Relaxed structures from a DFT study of the Sb vacancy at the intrinsic stacking fault on (111) in InSb (F-43m)

They can include metastable forms, forms that only their symmetry keeps from distorting, and reference structures, such as a clean host or a free molecule. Many lattices were held, and may come from another functional. Learned potentials proposed many of the starting structures, and made any amorphous part.

A periodic cell with the fault and a point defect at one site (60 In and 59 Sb atoms, charge +1), relaxed in r2SCAN:
119
Lattice="13.928 -8.0413 0 0 16.0826 0 0 0 18.9736" pbc="T T T"
In 11.601 -4.031 0.003
In 0.005 8.049 0.003
In 9.266 8.041 0.011
In 2.31 12.075 0.01
Sb 11.595 -4.03 2.846
Sb 4.628 -0.076 2.822
Sb 9.317 -0.021 2.795
Sb 11.605 4.027 2.835
Sb 2.234 4.068 2.827
Sb 7.019 4.067 2.821
Sb 13.913 8.033 2.835
Sb 0.001 8.051 2.846
Sb 4.64 8.052 2.835
Sb 6.955 12.053 2.834
Sb 9.252 8.028 2.859
Sb 2.312 12.093 2.859
In 4.627 2.688 3.236
In 7.01 -1.34 3.744
In 9.304 2.636 3.745
In 13.889 -5.392 3.821
In 11.623 -1.352 3.789
In 2.327 6.746 3.822
In 11.588 6.708 3.786
In -0.001 10.732 3.796
In 4.624 10.729 3.785
In 9.274 10.712 3.796
In 6.929 6.727 3.873
In 2.279 14.756 3.871
Sb 6.931 -1.409 6.593
Sb 11.549 -1.311 6.624
Sb 0.062 2.693 6.648
Sb 9.328 2.739 6.594
Sb 11.591 6.695 6.625
Sb 9.251 10.628 6.638
Sb 4.639 10.734 6.624
Sb 0.066 10.79 6.639
Sb 2.391 -1.008 6.692
Sb 6.704 6.466 6.693
Sb 2.343 6.634 6.65
In 13.873 -2.651 7.521
In 2.711 1.895 7.532
In 4.347 4.725 7.531
In 11.648 -6.711 7.58
In 9.272 -2.753 7.58
In 11.661 1.381 7.578
In 9.207 5.425 7.574
In 6.884 9.237 7.57
In 2.352 9.344 7.582
In 4.548 13.433 7.575
In 0.08 13.535 7.57
In 7.386 1.095 7.768
Sb 11.625 -6.698 10.428
Sb 9.283 -2.692 10.429
Sb 13.912 -2.675 10.388
Sb 11.613 1.34 10.428
Sb 2.334 1.364 10.364
Sb 4.625 5.332 10.359
Sb 9.295 5.363 10.424
Sb 2.323 9.356 10.429
Sb 6.955 9.354 10.421
Sb 0.015 13.418 10.421
Sb 4.642 13.387 10.424
Sb 6.926 1.358 10.516
In 6.959 -1.366 11.386
In 2.339 -1.321 11.355
In 11.609 -1.347 11.376
In 0.02 2.699 11.362
In 9.303 2.69 11.385
In 2.313 6.665 11.362
In 6.952 6.669 11.354
In 11.617 6.708 11.377
In 0.013 10.727 11.363
In 4.637 10.702 11.377
In 9.284 10.7 11.363
In 4.551 2.731 11.461
Sb 6.967 -1.353 14.238
Sb 2.32 -1.327 14.215
Sb 11.605 -1.342 14.229
Sb -0.001 2.681 14.223
Sb 9.296 2.681 14.237
Sb 2.318 6.698 14.223
Sb 6.95 6.69 14.214
Sb 11.606 6.7 14.231
Sb 0.01 10.725 14.219
Sb 4.642 10.72 14.231
Sb 9.284 10.708 14.219
Sb 4.653 2.672 14.291
In 11.607 -6.702 15.176
In 9.291 -2.698 15.168
In 2.311 1.341 15.185
In 6.986 1.326 15.18
In 11.623 1.341 15.168
In -0.001 5.359 15.173
In 4.634 5.366 15.185
In 9.279 5.367 15.167
In 2.322 9.379 15.176
In 6.962 9.372 15.164
In 0.004 13.404 15.165
In 4.632 13.403 15.168
Sb 9.287 -2.693 18.012
Sb 13.904 -2.669 18.018
Sb 2.304 1.337 18.029
Sb 6.966 1.336 18.022
Sb 11.616 1.341 18.012
Sb 4.634 5.372 18.029
Sb 9.297 5.371 18.013
Sb 13.925 5.363 18.013
Sb 2.317 9.393 18.027
Sb 6.958 9.378 18.012
Sb 11.592 9.376 18.027
Sb 4.638 13.383 18.014
In 4.636 -0.013 18.925
In 9.295 -0.008 18.929
In 2.302 4.029 18.934
In 6.97 4.03 18.924
In 11.61 4.016 18.963
In 13.911 8.035 18.968
In 4.637 8.054 18.969
In 6.967 12.057 18.963

A periodic cell with the fault and a point defect at one site (60 In and 59 Sb atoms, charge +1), relaxed in r2SCAN:
119
Lattice="13.928 -8.0413 0 0 16.0826 0 0 0 18.9736" pbc="T T T"
In 11.567 -4.001 0.049
In 13.883 0.054 0.01
In 6.985 3.974 0.005
In 11.565 4.013 0.006
In 9.213 8.049 0.009
In 4.627 8.079 0.004
In 2.371 12.064 0.004
In 2.315 4.55 0.171
In 13.467 7.781 0.17
Sb 4.533 0.061 2.454
Sb 6.925 -3.997 2.829
Sb 9.244 0.019 2.828
Sb 13.896 0.018 2.847
Sb 6.944 4.026 2.836
Sb 11.588 4.035 2.846
Sb 4.618 8.047 2.844
Sb 9.251 8.057 2.846
Sb 2.305 12.073 2.836
Sb 13.924 -8.032 2.91
Sb 11.546 -3.988 2.867
Sb 2.309 4.015 2.91
In 6.836 -1.268 3.637
In 2.398 -1.313 3.732
In 4.657 2.598 3.732
In 13.856 -5.322 3.787
In 11.568 -1.305 3.809
In 9.263 2.693 3.788
In 13.914 2.703 3.793
In 2.291 6.738 3.822
In 6.935 6.7 3.794
In 11.556 6.706 3.822
In 4.619 10.732 3.788
In 9.235 10.734 3.809
Sb 6.918 -1.317 6.515
Sb 9.284 -5.361 6.647
Sb 2.333 -1.335 6.583
Sb 11.604 -1.344 6.648
Sb 0.003 2.675 6.626
Sb 4.641 2.662 6.583
Sb 9.277 2.673 6.629
Sb 13.926 2.688 6.631
Sb 6.953 6.693 6.631
Sb 4.644 10.728 6.629
Sb 2.303 6.694 6.66
Sb 11.602 6.717 6.66
In 9.238 -2.656 7.526
In 11.621 -6.681 7.625
In 4.647 -2.666 7.571
In 13.916 -2.707 7.624
In 2.33 1.332 7.559
In 6.951 1.326 7.571
In 11.607 1.343 7.576
In 4.637 5.336 7.572
In 9.278 5.353 7.572
In 2.324 9.389 7.573
In 6.959 9.375 7.575
In 0.017 13.414 7.572
Sb 4.655 -2.686 10.429
Sb 9.279 -2.68 10.392
Sb 2.343 1.324 10.416
Sb 6.971 1.326 10.429
Sb 11.632 1.323 10.425
Sb 4.649 5.327 10.435
Sb 9.299 5.352 10.421
Sb 2.333 9.367 10.422
Sb 6.988 9.364 10.425
Sb 0.029 13.408 10.435
Sb 11.667 -6.683 10.492
Sb 0.01 5.293 10.491
In 9.305 2.666 11.35
In 9.305 -5.359 11.365
In 6.976 -1.352 11.391
In 11.611 -1.364 11.365
In 2.35 -1.329 11.414
In 4.643 2.644 11.414
In 2.327 6.685 11.369
In 6.971 6.681 11.368
In 11.618 6.695 11.369
In 0.018 10.72 11.368
In 4.661 10.705 11.35
In 0.093 2.622 11.553
Sb 9.342 -5.366 14.225
Sb 11.638 -1.391 14.225
Sb 6.958 -1.34 14.241
Sb 9.356 2.661 14.201
Sb 2.33 6.691 14.226
Sb 6.988 6.666 14.226
Sb 11.619 6.696 14.226
Sb 0.04 10.713 14.226
Sb 4.694 10.666 14.201
Sb 2.369 -1.315 14.287
Sb 4.642 2.622 14.287
Sb 0.274 2.52 14.465
In 11.7 -6.692 15.126
In 0.039 5.274 15.126
In 4.647 5.328 15.121
In 0.029 13.411 15.121
In 9.283 -2.681 15.154
In 11.66 1.303 15.156
In 7.033 1.369 15.153
In 9.312 5.331 15.164
In 7.021 9.35 15.156
In 2.359 9.372 15.165
In 4.651 13.326 15.153
In 2.638 1.153 15.788
Sb 11.53 -6.657 17.985
Sb 9.271 -2.674 18.002
Sb 4.614 -2.603 17.985
Sb 13.85 -2.64 17.985
Sb 6.883 1.325 17.985
Sb 11.545 1.342 18.004
Sb 4.711 5.389 17.981
Sb 9.266 5.373 18.011
Sb 2.299 9.389 18.012
Sb 6.93 9.433 18.005
Sb 0.008 13.327 17.981
In 4.23 0.237 18.408
In 6.93 -3.958 18.969
In 9.214 -0.005 18.969

A periodic cell with the fault and a point defect at one site (60 In and 59 Sb atoms, charge +1), relaxed in r2SCAN:
119
Lattice="13.928 -8.0413 0 0 16.0826 0 0 0 18.9736" pbc="T T T"
In 13.921 -7.678 0.616
Sb 11.654 -4.084 2.801
Sb 9.307 -0.055 2.82
Sb 4.695 0.046 2.792
Sb 13.921 -0.015 2.812
Sb 11.602 3.935 2.796
Sb 2.262 3.957 2.802
Sb 6.962 3.999 2.823
Sb 4.606 7.988 2.82
Sb 9.219 8.086 2.792
Sb 2.309 11.978 2.795
Sb 6.952 12.039 2.823
In 13.922 -5.833 3.247
In 9.305 -5.319 3.789
In 6.982 -1.373 3.789
In 11.64 -1.4 3.784
In 9.254 2.614 3.798
In 13.92 2.637 3.831
In 4.61 2.722 3.79
In 2.274 6.642 3.783
In 6.931 6.671 3.789
In 4.658 10.658 3.798
In 11.147 6.435 3.957
In 2.762 14.481 3.953
Sb 13.922 -5.481 6.262
Sb 6.958 -1.362 6.631
Sb 11.603 -1.384 6.62
Sb 9.283 2.643 6.639
Sb 4.633 2.656 6.625
Sb 2.311 6.657 6.619
Sb 6.956 6.679 6.631
Sb 4.631 10.685 6.639
Sb 9.282 10.698 6.624
Sb 13.921 2.617 6.651
Sb 11.607 6.692 6.698
Sb 2.308 14.733 6.695
In 13.922 -2.821 7.437
In 11.661 -6.651 7.534
In 2.255 1.389 7.535
In 9.279 -2.711 7.581
In 6.947 1.319 7.587
In 11.596 1.291 7.609
In 4.636 5.331 7.581
In 9.253 5.319 7.608
In 13.922 5.282 7.584
In 2.318 9.332 7.609
In 6.968 9.36 7.587
In 4.661 13.361 7.607
Sb 13.92 -2.728 10.326
Sb 11.615 -6.699 10.396
Sb 9.277 -2.687 10.433
Sb 2.298 1.343 10.398
Sb 6.944 1.341 10.437
Sb 4.635 5.355 10.433
Sb 13.92 5.359 10.434
Sb 6.969 9.382 10.437
Sb 11.617 1.334 10.46
Sb 9.284 5.351 10.454
Sb 2.296 9.375 10.46
Sb 4.628 13.393 10.453
In 11.626 -1.369 11.348
In 2.286 6.672 11.348
In 9.298 -5.367 11.39
In 13.919 -5.364 11.39
In 2.303 -1.328 11.385
In 6.957 -1.34 11.378
In 4.614 2.675 11.391
In 9.276 2.66 11.388
In 13.92 2.704 11.449
In 6.954 6.702 11.378
In 11.608 6.713 11.385
In 4.635 10.703 11.387
Sb 13.922 -5.338 14.242
Sb 6.954 -1.323 14.228
Sb 11.621 -1.323 14.21
Sb 9.279 2.692 14.238
Sb 2.294 6.718 14.21
Sb 6.96 6.719 14.228
Sb 4.636 10.734 14.238
Sb 9.303 -5.352 14.252
Sb 2.308 -1.32 14.251
Sb 4.613 2.689 14.252
Sb 13.922 2.779 14.32
Sb 11.607 6.722 14.25
In 9.289 -2.653 15.146
In 4.627 5.389 15.147
In 11.631 -6.694 15.223
In 4.636 -2.665 15.173
In 13.921 -2.662 15.2
In 2.286 1.348 15.222
In 6.951 1.359 15.17
In 11.611 1.359 15.17
In 9.279 5.378 15.172
In 2.305 9.399 15.169
In 6.965 9.401 15.17
In 13.922 5.478 15.346
Sb 4.629 -2.667 18.017
Sb 13.92 -2.682 18.037
Sb 9.26 -2.608 17.989
Sb 6.942 1.376 18.017
Sb 11.618 1.392 18.018
Sb 4.653 5.433 17.99
Sb 9.282 5.373 18.016
Sb 2.297 9.433 18.017
Sb 6.973 9.419 18.017
Sb 11.652 -6.673 18.085
Sb 2.261 1.369 18.083
Sb 13.92 5.678 18.248
In 6.969 -3.983 18.95
In 11.54 -3.975 18.944
In 4.609 0.023 18.909
In 13.921 0.005 18.939
In 2.374 4.067 18.945
In 6.944 4.057 18.95
In 11.656 4.097 18.913
In 4.636 8.105 18.95
In 9.304 8.062 18.91
In 2.256 12.138 18.912
In 9.28 0.063 18.95
